Relaxed surfaces of LiGaZnSi3S3 (P2/m)

Miller indices refer to the conventional cell with roughly a = 60.3 Å, b = 3.8 Å, c = 6.3 Å, beta = 93.4°. A slab's termination, or an adsorbate's site, needn't be the most stable one. Unless it was free, the lattice is the bulk crystal's, which may come from another functional.

A (11-2) slab (40 Ga, 40 Li, 120 S, 120 Si and 40 Zn atoms), relaxed in r2SCAN+rVV10 with the first 136 atoms held:
360
Lattice="9.8288 0 0 4.6978 60.1826 0 0 0 25.7271" pbc="T T F"
Si 6.611 22.335 10.702
Si 11.536 24.493 10.725
Si 6.624 28.968 10.746
S 6.48 55.65 10.689
S 11.423 57.866 10.732
Zn 1.829 4.399 10.784
Si 11.539 31.176 10.757
Si 6.627 35.6 10.779
Si 11.551 37.86 10.8
Ga 6.817 2.315 10.863
Zn 6.866 8.748 10.949
Li 1.869 11.052 10.86
Li 6.807 15.5 10.908
Li 1.899 17.845 10.926
Ga 9.413 45.773 11.218
Ga 4.484 47.922 11.209
Zn 4.48 54.556 11.233
Si 4.666 21.208 11.313
Si 9.577 25.619 11.328
Si 4.665 27.851 11.341
Ga 4.561 41.112 11.273
Zn 9.427 52.386 11.263
S 4.824 1.314 11.416
S 9.747 5.561 11.445
S 4.827 7.767 11.448
S 9.716 12.263 11.437
S 4.797 14.304 11.441
S 9.683 19.074 11.426
Si 9.581 32.3 11.362
Si 4.669 34.485 11.374
Si 9.582 38.975 11.391
Li 9.492 59.039 11.37
Li 0.347 1.092 11.941
Si 10.086 21.155 11.92
Si 5.169 25.646 11.937
Si 10.086 27.83 11.949
S 9.985 41.057 11.884
S 5.041 45.826 11.87
S 9.952 47.868 11.874
S 5.012 52.363 11.863
S 9.921 54.569 11.866
S 5.015 58.816 11.895
Zn 10.24 7.744 12.047
Ga 5.278 19.019 12.038
Si 5.173 32.28 11.97
Si 10.09 34.512 11.983
Si 5.173 38.923 11.998
Zn 5.359 5.574 12.077
Ga 5.355 12.208 12.101
Ga 10.255 14.357 12.093
Li 7.94 42.285 12.385
Li 12.861 44.631 12.403
Zn 12.802 51.383 12.361
Ga 12.85 57.815 12.447
Si 8.116 22.27 12.511
Si 3.212 24.53 12.532
Li 7.97 49.078 12.45
Zn 8.009 55.731 12.527
S 8.245 2.264 12.579
S 3.359 4.481 12.622
Si 8.128 28.955 12.554
Si 3.215 31.163 12.565
Si 8.131 35.637 12.586
Si 3.228 37.795 12.608
S 8.32 8.843 12.697
S 3.438 11.058 12.745
S 8.362 15.505 12.777
S 3.448 17.797 12.787
S 3.487 42.323 12.94
S 8.402 44.615 12.95
S 13.327 49.062 12.982
S 8.445 51.277 13.03
Si 3.708 22.325 13.119
Si 8.633 24.483 13.141
S 13.405 55.639 13.105
S 8.519 57.856 13.148
Zn 8.755 4.389 13.2
Si 3.72 28.957 13.162
Si 8.636 31.165 13.173
Si 3.724 35.59 13.195
Si 8.648 37.85 13.217
Ga 3.914 2.304 13.28
Li 8.795 11.042 13.277
Li 3.903 15.489 13.324
Li 8.824 17.835 13.342
Zn 3.962 8.737 13.366
Ga 6.51 45.763 13.634
Ga 11.409 47.912 13.626
Zn 11.406 54.546 13.65
Si 1.763 21.197 13.729
Si 6.674 25.608 13.745
Ga 11.487 41.101 13.689
Zn 6.524 52.376 13.68
S 1.92 1.304 13.832
S 6.779 19.063 13.843
Si 11.591 27.84 13.757
Si 6.678 32.29 13.778
Si 11.595 34.474 13.79
Si 6.678 38.965 13.807
Li 6.588 59.028 13.786
S 6.843 5.551 13.861
S 1.924 7.757 13.864
S 6.813 12.252 13.853
S 1.894 14.294 13.857
Si 7.182 21.145 14.336
S 7.081 41.046 14.301
S 11.967 45.816 14.286
S 7.048 47.857 14.29
S 11.937 52.353 14.279
S 7.018 54.559 14.282
S 11.941 58.806 14.311
Li 7.272 1.081 14.357
Si 2.266 25.635 14.353
Si 7.183 27.82 14.365
Si 12.099 32.269 14.387
Si 7.187 34.501 14.399
Si 12.098 38.912 14.414
Zn 2.455 5.564 14.494
Zn 7.337 7.734 14.464
Ga 2.452 12.198 14.518
Ga 7.351 14.347 14.509
Ga 2.374 19.008 14.454
Li 5.036 42.275 14.801
Li 9.957 44.62 14.819
Zn 9.898 51.372 14.778
Si 5.213 22.26 14.927
Si 10.137 24.52 14.948
Li 5.066 49.067 14.867
Zn 5.106 55.721 14.943
Ga 9.947 57.805 14.864
S 5.342 2.254 14.995
S 0.456 4.47 15.039
Si 5.225 28.944 14.97
Si 10.14 31.152 14.981
Si 5.228 35.627 15.002
Si 10.153 37.785 15.025
Si 6.994 22.676 6.845
S 11.579 46.053 6.822
S 10.996 51.979 6.878
S 10.558 58.893 6.992
Si 10.524 26.382 7.091
Si 5.908 33.642 7.105
Li 13.119 47.846 7.061
Li 5.608 1.005 7.22
Si 5.811 27.356 7.224
Si 10.785 32.908 7.164
Si 10.701 39.204 7.165
S 5.769 39.548 7.152
S 3.807 2.656 7.433
S 5.569 46.798 7.41
S 5.631 53.819 7.364
Li 9.493 46.635 7.453
S 9.466 4.295 7.617
S 4.161 8.861 7.583
Ga 10.794 13.209 7.567
Si 8.857 24.428 7.575
Ga 5.675 13.654 7.662
Zn 1.931 3.944 7.827
Ga 10.589 20.157 7.795
S 9.547 41.063 7.757
S 9.014 11.227 7.856
S 9.403 18.221 7.904
Zn 9.3 51.12 7.918
Zn 6.129 8.301 8.05
S 4.156 15.526 7.991
Si 5.037 23.248 8.026
Si 4.536 29.125 8.03
Si 9.508 31.107 8.011
Si 4.689 35.459 7.964
S 8.842 48.891 7.978
S 4.764 51.998 8.022
Si 9.646 37.298 8.113
Li 4.894 41.687 8.081
S 4.698 57.702 8.109
Si 4.544 25.477 8.181
Si 9.576 28.635 8.159
Si 4.681 31.563 8.201
Si 9.611 34.943 8.208
Zn 14.156 55.506 8.179
S 9.319 55.607 8.213
Ga 9.137 57.813 8.162
Li 4.678 11.144 8.339
S 3.005 19.737 8.303
Si 4.736 37.962 8.273
S 4.792 45.092 8.346
Si 9.698 22.349 8.424
Li 9.648 15.84 8.524
Li 4.671 17.763 8.561
Ga 7.529 40.339 8.631
Li 12.354 58.703 8.645
Ga 9.403 2.317 8.685
Zn 12.213 52.368 8.685
Zn 4.671 4.158 8.828
Si 7.597 21.426 8.828
Ga 12.385 45.804 8.835
Zn 7.43 54.417 8.844
Zn 9.662 9.424 8.907
Si 2.317 25.916 8.852
Si 7.479 27.788 8.888
Si 2.557 32.379 8.892
Si 7.415 34.344 8.895
Si 12.407 38.93 8.881
Ga 7.108 47.778 8.881
S 7.511 1.215 8.977
S 7.975 7.732 9.012
S 2.716 12.287 9.015
S 7.706 14.409 8.988
S 2.925 5.61 9.106
Si 3.513 21.62 9.304
Li 3.297 1.166 9.379
S 12.894 41.006 9.446
S 8.11 45.776 9.393
Zn 8.556 5.476 9.482
Zn 3.406 7.924 9.543
Si 8.064 25.558 9.504
Si 3.163 34.581 9.546
S 12.815 47.971 9.54
S 8 52.294 9.481
Ga 8.089 19.177 9.555
Si 3.075 28.043 9.566
Si 8.04 32.151 9.559
Si 8.181 38.354 9.639
S 12.694 54.536 9.574
S 7.795 58.934 9.562
Ga 8.22 12.351 9.696
Ga 3.282 14.374 9.703
Li 10.735 42.193 9.718
Li 10.69 49.039 9.867
Zn 5.932 51.38 9.933
Ga 5.86 57.783 10.012
S 1.292 2.238 10.108
Si 11.223 22.303 10.138
Si 6.021 24.561 10.063
Si 10.894 29.037 10.112
Si 6.032 31.137 10.129
Si 10.97 35.646 10.114
S 6.466 42.006 10.13
Li 6.25 44.509 10.137
Zn 10.789 55.738 10.063
S 6.437 4.515 10.179
Si 6.046 37.723 10.219
S 1.436 8.818 10.288
S 6.32 11.049 10.302
S 6.334 17.843 10.324
S 1.382 15.528 10.374
S 11.307 44.579 10.516
S 6.324 49.123 10.605
S 11.369 51.286 10.609
S 5.395 8.834 15.118
S 10.44 10.997 15.122
S 5.457 15.541 15.211
S 10.43 42.277 15.403
S 5.553 44.592 15.353
S 10.445 49.071 15.425
S 5.499 51.302 15.439
Si 10.719 22.397 15.508
S 10.327 55.605 15.548
Li 10.514 15.611 15.59
S 10.298 18.113 15.598
Si 5.794 24.473 15.613
Si 10.733 28.983 15.598
Si 5.871 31.083 15.615
Si 5.542 37.817 15.589
S 5.643 57.882 15.619
Ga 1.075 2.336 15.715
Zn 5.975 4.382 15.664
Si 10.743 35.559 15.664
Zn 1.003 8.74 15.794
Li 6.074 11.081 15.86
Li 6.029 17.927 16.009
Ga 3.653 45.746 16.024
Ga 8.544 47.769 16.031
Si 8.583 21.766 16.088
S 8.969 1.185 16.165
S 4.07 5.584 16.153
S 8.764 7.826 16.246
S 3.949 12.149 16.187
Si 3.773 25.539 16.182
Si 8.724 27.969 16.168
Si 3.86 32.077 16.162
Si 8.7 34.562 16.223
Ga 8.675 40.943 16.173
Zn 13.358 52.196 16.184
Zn 8.208 54.644 16.245
S 8.654 14.344 16.334
S 3.871 19.114 16.281
Li 13.468 58.954 16.348
Si 3.422 38.5 16.423
S 13.839 54.51 16.621
S 9.058 45.711 16.739
S 4.22 47.833 16.712
S 8.789 52.388 16.716
S 9.253 58.905 16.75
Ga 9.657 12.342 16.846
Si 4.357 21.19 16.846
Si 9.349 25.776 16.832
Si 4.379 27.741 16.835
Si 9.285 32.332 16.84
Zn 7.103 50.696 16.82
Zn 9.334 5.703 16.883
Ga 4.379 14.316 16.892
Si 4.618 34.204 16.875
Si 9.167 38.694 16.899
Zn 12.093 55.962 16.9
Zn 4.551 7.752 17.042
Ga 7.361 57.803 17.042
Li 4.411 1.417 17.082
Ga 9.236 19.781 17.096
Li 12.093 42.357 17.166
Li 7.117 44.28 17.203
Si 7.067 37.77 17.303
S 2.144 15.028 17.381
S 3.931 40.383 17.424
Li 12.086 48.976 17.388
S 7.445 4.513 17.514
Zn 2.608 4.614 17.548
Si 2.2 22.158 17.454
Si 7.153 25.177 17.519
Si 2.254 28.557 17.526
Si 12.221 34.643 17.546
Ga 7.627 2.307 17.565
S 2.237 2.418 17.619
Li 2.042 18.433 17.646
Si 7.118 22.822 17.614
Si 7.188 31.485 17.568
S 2.172 8.122 17.705
S 7.922 11.229 17.75
Si 7.256 29.013 17.716
Si 12.228 30.995 17.698
Si 11.728 36.872 17.701
S 12.609 44.594 17.736
Zn 10.635 51.819 17.677
Zn 7.464 9 17.809
Si 2.247 24.661 17.763
S 7.361 41.899 17.823
Ga 6.175 39.963 17.932
S 7.751 48.893 17.871
Zn 5.005 56.176 17.9
S 7.217 19.057 17.97
Ga 11.089 46.466 18.065
S 12.603 51.259 18.144
S 7.298 55.825 18.11
Si 7.907 35.692 18.152
Ga 5.97 46.911 18.16
S 1.366 13.322 18.317
Li 7.271 13.485 18.274
S 12.957 57.464 18.294
S 1.304 6.301 18.363
Si 10.954 32.764 18.503
Li 11.156 59.115 18.507
S 10.996 20.572 18.575
Si 6.063 20.916 18.562
Si 10.856 26.478 18.622
Si 5.979 27.212 18.563
Si 6.24 33.738 18.636
S 6.207 1.227 18.735
Li 3.645 12.274 18.666
S 5.768 8.141 18.849
S 5.185 14.067 18.905
Si 9.771 37.444 18.883
